Relaxed surfaces of Sr2PdCu (P63/mmc)

Miller indices refer to the conventional cell with roughly a = 4.5 Å, c = 14.3 Å. A slab's termination, or an adsorbate's site, needn't be the most stable one. Unless it was free, the lattice is the bulk crystal's, which may come from another functional.

A (0001) slab (2 Cu, 2 Pd and 4 Sr atoms), relaxed in RPBE:
8
Lattice="4.3537 0 0 -2.1768 3.7704 0 0 0 27.1418" pbc="T T F"
Sr 2.177 1.257 7.572
Pd 0 0 9.524
Cu 0 2.514 9.562
Sr 2.177 1.257 11.616
Sr 0 2.514 15.526
Pd 0 0 17.617
Cu 2.177 1.257 17.58
Sr 0 2.514 19.569

A (0001) slab with H added as an adsorbate (6 Cu, 1 H, 6 Pd and 12 Sr atoms), relaxed in RPBE with the first 12 atoms held:
25
Lattice="0 7.5408 0 -6.5305 3.7704 0 0 0 27.1418" pbc="T T F"
Sr -2.177 1.257 6.322
Sr -4.354 5.027 6.322
Sr 0 5.027 6.322
Pd 0 0 8.274
Cu -4.354 2.514 8.312
Cu 0 2.514 8.312
Pd -2.177 3.77 8.274
Cu -2.177 6.284 8.312
Pd -4.354 7.541 8.274
Sr -2.177 1.257 10.366
Sr -4.354 5.027 10.366
Sr 0 5.027 10.366
Sr -4.357 2.515 14.376
Sr -2.141 6.217 14.376
Sr -6.454 6.286 14.376
Cu -2.137 1.234 16.195
Pd -6.479 3.741 16.396
Pd -2.14 3.761 16.395
Pd -4.327 7.514 16.395
Cu -4.315 5.007 16.51
Cu -6.494 8.775 16.51
Sr -4.154 2.398 18.412
Sr -0.121 2.399 18.411
Sr -2.138 6.446 18.411
H -2.136 1.233 19.49

A (0001) slab with H added as an adsorbate (6 Cu, 1 H, 6 Pd and 12 Sr atoms), relaxed in RPBE with the first 12 atoms held:
25
Lattice="0 7.5408 0 -6.5305 3.7704 0 0 0 27.1418" pbc="T T F"
Sr -2.177 1.257 6.322
Sr -4.354 5.027 6.322
Sr 0 5.027 6.322
Pd 0 0 8.274
Cu -4.354 2.514 8.312
Cu 0 2.514 8.312
Pd -2.177 3.77 8.274
Cu -2.177 6.284 8.312
Pd -4.354 7.541 8.274
Sr -2.177 1.257 10.366
Sr -4.354 5.027 10.366
Sr 0 5.027 10.366
Sr -4.324 2.496 14.363
Sr 0 2.548 14.363
Sr -2.207 6.267 14.363
Pd 0 0 16.162
Cu -2.196 1.268 16.378
Cu -4.335 5.038 16.378
Cu 0 5.006 16.378
Pd -2.177 3.77 16.496
Pd -4.354 7.541 16.496
Sr 0 2.32 18.387
Sr -4.521 2.61 18.387
Sr -2.009 6.381 18.387
H 0 0 19.504

A (0001) slab with S added as an adsorbate (6 Cu, 6 Pd, 1 S and 12 Sr atoms), relaxed in RPBE with the first 12 atoms held:
25
Lattice="0 7.5408 0 -6.5305 3.7704 0 0 0 27.1418" pbc="T T F"
Sr -2.177 1.257 6.322
Sr -4.354 5.027 6.322
Sr 0 5.027 6.322
Pd 0 0 8.274
Cu -4.354 2.514 8.312
Cu 0 2.514 8.312
Pd -2.177 3.77 8.274
Cu -2.177 6.284 8.312
Pd -4.354 7.541 8.274
Sr -2.177 1.257 10.366
Sr -4.354 5.027 10.366
Sr 0 5.027 10.366
Sr -4.388 2.533 14.383
Sr -2.177 6.245 14.383
Sr -6.496 6.304 14.383
Cu -2.177 1.257 16.21
Pd -6.519 3.764 16.356
Pd -2.177 3.783 16.356
Pd -4.365 7.534 16.356
Cu -4.354 5.027 16.504
Cu 0 5.027 16.504
Sr -4.199 2.424 18.457
Sr -0.155 2.424 18.457
Sr -2.177 6.463 18.457
S -2.177 1.257 20.077

A (0001) slab with S added as an adsorbate (6 Cu, 6 Pd, 1 S and 12 Sr atoms), relaxed in RPBE with the first 12 atoms held:
25
Lattice="0 7.5408 0 -6.5305 3.7704 0 0 0 27.1418" pbc="T T F"
Sr -2.177 1.257 6.322
Sr -4.354 5.027 6.322
Sr 0 5.027 6.322
Pd 0 0 8.274
Cu -4.354 2.514 8.312
Cu 0 2.514 8.312
Pd -2.177 3.77 8.274
Cu -2.177 6.284 8.312
Pd -4.354 7.541 8.274
Sr -2.177 1.257 10.366
Sr -4.354 5.027 10.366
Sr 0 5.027 10.366
Sr -4.328 2.499 14.387
Sr 0 2.543 14.387
Sr -2.202 6.269 14.387
Pd 0 0 16.182
Cu -2.189 1.264 16.387
Cu -4.342 5.034 16.387
Cu 0 5.013 16.387
Pd -2.177 3.77 16.496
Pd -4.354 7.541 16.496
Sr 0 2.345 18.466
Sr -4.5 2.598 18.466
Sr -2.03 6.368 18.466
S 0 0 20.084
